Relaxed structures: Sr2Pd4As3

Biaxial strain was applied to Sr2Pd4As3 in the (001) plane. Positive strain is tensile. Indices refer to the conventional cell of the ordered crystal (I-4m2). The atoms and the rest of the lattice relaxed, so that the only stress is the imposed one.

Sr2Pd4As3 (I-4m2), relaxed in PBEsol (VASP):
{"group": "I-4m2", "cell": {"a": 4.297, "c": 19.799}, "sites": [["As", "2d", 0, 0.5, 0.75], ["As", "4e", 0, 0, 0.0723], ["Pd", "4e", 0, 0, 0.196], ["Pd", "4f", 0, 0.5, 0.5004], ["Sr", "4e", 0, 0, 0.3719]]}

Sr2Pd4As3 (I-4m2), relaxed in vdW-DF3-opt1 (Quantum ESPRESSO):
{"group": "I-4m2", "cell": {"a": 4.315, "c": 19.957}, "sites": [["As", "2c", 0, 0.5, 0.25], ["As", "4e", 0, 0, 0.4274], ["Pd", "4e", 0, 0, 0.3043], ["Pd", "4f", 0, 0.5, 0.0004], ["Sr", "4e", 0, 0, 0.128]]}

Sr2Pd4As3 (I-4m2), -1% biaxial strain in the (001) plane, relaxed in r2SCAN (VASP):
{"group": "I-4m2", "cell": {"a": 4.294, "c": 20.156}, "sites": [["As", "2c", 0, 0.5, 0.25], ["As", "4e", 0, 0, 0.4278], ["Pd", "4e", 0, 0, 0.3051], ["Pd", "4f", 0, 0.5, 0.0003], ["Sr", "4e", 0, 0, 0.1286]]}

Sr2Pd4As3 (I-4m2), -1% biaxial strain in the (001) plane, relaxed in PBEsol (VASP):
{"group": "I-4m2", "cell": {"a": 4.254, "c": 20.007}, "sites": [["As", "2c", 0, 0.5, 0.25], ["As", "4e", 0, 0, 0.4278], ["Pd", "4e", 0, 0, 0.3053], ["Pd", "4f", 0, 0.5, 0.0002], ["Sr", "4e", 0, 0, 0.1284]]}

Sr2Pd4As3 (I-4m2), -0.5% biaxial strain in the (001) plane, relaxed in r2SCAN (VASP):
{"group": "I-4m2", "cell": {"a": 4.316, "c": 20.052}, "sites": [["As", "2d", 0, 0.5, 0.75], ["As", "4e", 0, 0, 0.0723], ["Pd", "4e", 0, 0, 0.1955], ["Pd", "4f", 0, 0.5, 0.5004], ["Sr", "4e", 0, 0, 0.3715]]}

Sr2Pd4As3 (I-4m2), -0.5% biaxial strain in the (001) plane, relaxed in PBEsol (VASP):
{"group": "I-4m2", "cell": {"a": 4.276, "c": 19.9}, "sites": [["As", "2c", 0, 0.5, 0.25], ["As", "4e", 0, 0, 0.4277], ["Pd", "4e", 0, 0, 0.3046], ["Pd", "4f", 0, 0.5, 0.0003], ["Sr", "4e", 0, 0, 0.1282]]}

Sr2Pd4As3 (I-4m2), +0.5% biaxial strain in the (001) plane, relaxed in r2SCAN (VASP):
{"group": "I-4m2", "cell": {"a": 4.359, "c": 19.862}, "sites": [["As", "2c", 0, 0.5, 0.25], ["As", "4e", 0, 0, 0.4276], ["Pd", "4e", 0, 0, 0.3034], ["Pd", "4f", 0, 0.5, 0.0005], ["Sr", "4e", 0, 0, 0.1282]]}

Sr2Pd4As3 (I-4m2), +0.5% biaxial strain in the (001) plane, relaxed in PBEsol (VASP):
{"group": "I-4m2", "cell": {"a": 4.319, "c": 19.703}, "sites": [["As", "2c", 0, 0.5, 0.25], ["As", "4e", 0, 0, 0.4276], ["Pd", "4e", 0, 0, 0.3034], ["Pd", "4f", 0, 0.5, 0.0004], ["Sr", "4e", 0, 0, 0.128]]}

Sr2Pd4As3 (I-4m2), +1% biaxial strain in the (001) plane, relaxed in r2SCAN (VASP):
{"group": "I-4m2", "cell": {"a": 4.381, "c": 19.778}, "sites": [["As", "2c", 0, 0.5, 0.25], ["As", "4e", 0, 0, 0.4276], ["Pd", "4e", 0, 0, 0.3029], ["Pd", "4f", 0, 0.5, 0.0004], ["Sr", "4e", 0, 0, 0.1281]]}

Sr2Pd4As3 (I-4m2), +1% biaxial strain in the (001) plane, relaxed in PBEsol (VASP):
{"group": "I-4m2", "cell": {"a": 4.34, "c": 19.614}, "sites": [["As", "2d", 0, 0.5, 0.75], ["As", "4e", 0, 0, 0.0724], ["Pd", "4e", 0, 0, 0.1971], ["Pd", "4f", 0, 0.5, 0.5004], ["Sr", "4e", 0, 0, 0.3722]]}

Sr2Pd4As3 (I-4m2), +1% biaxial strain in the (001) plane, relaxed in vdW-DF3-opt1 (Quantum ESPRESSO):
{"group": "I-4m2", "cell": {"a": 4.358, "c": 19.759}, "sites": [["As", "2c", 0, 0.5, 0.25], ["As", "4e", 0, 0, 0.4273], ["Pd", "4e", 0, 0, 0.3031], ["Pd", "4f", 0, 0.5, 0.0004], ["Sr", "4e", 0, 0, 0.1277]]}

Sr2Pd4As3 (I-4m2), +1% biaxial strain in the (001) plane, other dimensions held, relaxed in r2SCAN (VASP):
{"group": "I-4m2", "cell": {"a": 4.381, "c": 19.954}, "sites": [["As", "2c", 0, 0.5, 0.25], ["As", "4e", 0, 0, 0.4278], ["Pd", "4e", 0, 0, 0.3035], ["Pd", "4f", 0, 0.5, 0.0005], ["Sr", "4e", 0, 0, 0.1282]]}

Sr2Pd4As3 (I-4m2), +1% biaxial strain in the (001) plane, other dimensions held, relaxed in PBEsol (VASP):
{"group": "I-4m2", "cell": {"a": 4.34, "c": 19.798}, "sites": [["As", "2c", 0, 0.5, 0.25], ["As", "4e", 0, 0, 0.4278], ["Pd", "4e", 0, 0, 0.3036], ["Pd", "4f", 0, 0.5, 0.0004], ["Sr", "4e", 0, 0, 0.1279]]}
